Relaxed structures: TaVAl6

The amount of Ge in TaVAl6 was varied, by putting it in place of one Al atom (next to 8 Al and 4 V) in cells of 32, 16 and 8 atoms. In each cell the atoms and the lattice relaxed.

TaVAl6 (P4/mmm), relaxed in LDA (GPAW):
{"group": "P4/mmm", "cell": {"a": 3.756, "c": 8.319}, "sites": [["Al", "1b", 0, 0, 0.5], ["Al", "1c", 0.5, 0.5, 0], ["Al", "4i", 0, 0.5, 0.2558], ["Ta", "1a", 0, 0, 0], ["V", "1d", 0.5, 0.5, 0.5]]}

TaVAl6 (P4/mmm), relaxed in mBEEF (VASP):
{"group": "P4/mmm", "cell": {"a": 3.779, "c": 8.35}, "sites": [["Al", "1b", 0, 0, 0.5], ["Al", "1c", 0.5, 0.5, 0], ["Al", "4i", 0, 0.5, 0.2552], ["Ta", "1a", 0, 0, 0], ["V", "1d", 0.5, 0.5, 0.5]]}

Ge substituting for Al (next to 8 Al and 4 V) in TaVAl6 (P4/mmm), 4.17% Ge, relaxed in r2SCAN (VASP):
{"group": "I4/mmm", "cell": {"a": 7.58, "c": 16.755}, "sites": [["Al", "2a", 0, 0, 0], ["Al", "4c", 0, 0.5, 0], ["Al", "8f", 0.25, 0.25, 0.25], ["Al", "16n", 0, 0.2502, 0.1217], ["Al", "16n", 0, 0.2506, 0.3765], ["Ge", "2b", 0, 0, 0.5], ["Ta", "4d", 0, 0.5, 0.25], ["Ta", "4e", 0, 0, 0.2491], ["V", "8h", 0.2457, 0.2457, 0.5]]}

Ge substituting for Al (next to 8 Al and 4 V) in TaVAl6 (P4/mmm), 4.17% Ge, relaxed in PBEsol (VASP):
{"group": "I4/mmm", "cell": {"a": 7.572, "c": 16.779}, "sites": [["Al", "2a", 0, 0, 0], ["Al", "4c", 0, 0.5, 0], ["Al", "8f", 0.25, 0.25, 0.25], ["Al", "16n", 0, 0.2503, 0.1217], ["Al", "16n", 0, 0.2504, 0.3766], ["Ge", "2b", 0, 0, 0.5], ["Ta", "4d", 0, 0.5, 0.25], ["Ta", "4e", 0, 0, 0.249], ["V", "8h", 0.2448, 0.2448, 0.5]]}

Ge substituting for Al (next to 8 Al and 4 V) in TaVAl6 (P4/mmm), 4.17% Ge, relaxed in mBEEF (VASP):
{"group": "I4/mmm", "cell": {"a": 7.552, "c": 16.718}, "sites": [["Al", "2a", 0, 0, 0], ["Al", "4c", 0, 0.5, 0], ["Al", "8f", 0.25, 0.25, 0.25], ["Al", "16n", 0, 0.2499, 0.1222], ["Al", "16n", 0, 0.251, 0.3763], ["Ge", "2b", 0, 0, 0.5], ["Ta", "4d", 0, 0.5, 0.25], ["Ta", "4e", 0, 0, 0.2496], ["V", "8h", 0.2479, 0.2479, 0.5]]}

Ge substituting for Al (next to 8 Al and 4 V) in TaVAl6 (P4/mmm), 8.33% Ge, relaxed in r2SCAN (VASP):
{"group": "I4/mmm", "cell": {"a": 5.359, "c": 16.771}, "sites": [["Al", "2b", 0, 0, 0.5], ["Al", "4d", 0, 0.5, 0.25], ["Al", "16m", 0.2491, 0.2491, 0.3773], ["Ge", "2a", 0, 0, 0], ["Ta", "4e", 0, 0, 0.2492], ["V", "4c", 0, 0.5, 0]]}

Ge substituting for Al (next to 8 Al and 4 V) in TaVAl6 (P4/mmm), 8.33% Ge, relaxed in PBEsol (VASP):
{"group": "I4/mmm", "cell": {"a": 5.354, "c": 16.784}, "sites": [["Al", "2b", 0, 0, 0.5], ["Al", "4d", 0, 0.5, 0.25], ["Al", "16m", 0.2493, 0.2493, 0.3774], ["Ge", "2a", 0, 0, 0], ["Ta", "4e", 0, 0, 0.2492], ["V", "4c", 0, 0.5, 0]]}

Ge substituting for Al (next to 8 Al and 4 V) in TaVAl6 (P4/mmm), 8.33% Ge, relaxed in mBEEF (VASP):
{"group": "I4/mmm", "cell": {"a": 5.337, "c": 16.756}, "sites": [["Al", "2b", 0, 0, 0.5], ["Al", "4d", 0, 0.5, 0.25], ["Al", "16m", 0.2489, 0.2489, 0.3768], ["Ge", "2a", 0, 0, 0], ["Ta", "4e", 0, 0, 0.2486], ["V", "4c", 0, 0.5, 0]]}

Ge substituting for Al (next to 8 Al and 4 V) in TaVAl6 (P4/mmm), 16.7% Ge, relaxed in r2SCAN (VASP):
8
Lattice="3.788 0 0 0 3.788 0 0 0 8.3961" pbc="T T T"
Ta 0 0 0
Al 1.894 1.894 0
Al 1.894 0 2.128
Al 0 1.894 2.128
Ge 0 0 4.198
V 1.894 1.894 4.198
Al 1.894 0 6.268
Al 0 1.894 6.268

Ge substituting for Al (next to 8 Al and 4 V) in TaVAl6 (P4/mmm), 16.7% Ge, relaxed in PBEsol (VASP):
8
Lattice="3.7823 0 0 0 3.7823 0 0 0 8.4038" pbc="T T T"
Ta 0 0 0
Al 1.891 1.891 0
Al 1.891 0 2.134
Al 0 1.891 2.134
Ge 0 0 4.202
V 1.891 1.891 4.202
Al 1.891 0 6.269
Al 0 1.891 6.269

Ge substituting for Al (next to 8 Al and 4 V) in TaVAl6 (P4/mmm), 16.7% Ge, relaxed in LDA (GPAW):
8
Lattice="3.7497 0 0 0 3.7497 0 0 0 8.3486" pbc="T T T"
Ta 0 0 0
Al 1.875 1.875 0
Al 1.875 0 2.121
Al 0 1.875 2.121
Ge 0 0 4.174
V 1.875 1.875 4.174
Al 1.875 0 6.227
Al 0 1.875 6.227

Ge substituting for Al (next to 8 Al and 4 V) in TaVAl6 (P4/mmm), 16.7% Ge, relaxed in mBEEF (VASP):
8
Lattice="3.7751 0 0 0 3.7751 0 0 0 8.3859" pbc="T T T"
Ta 0 0 0
Al 1.888 1.888 0
Al 1.888 0 2.116
Al 0 1.888 2.116
Ge 0 0 4.193
V 1.888 1.888 4.193
Al 1.888 0 6.27
Al 0 1.888 6.27
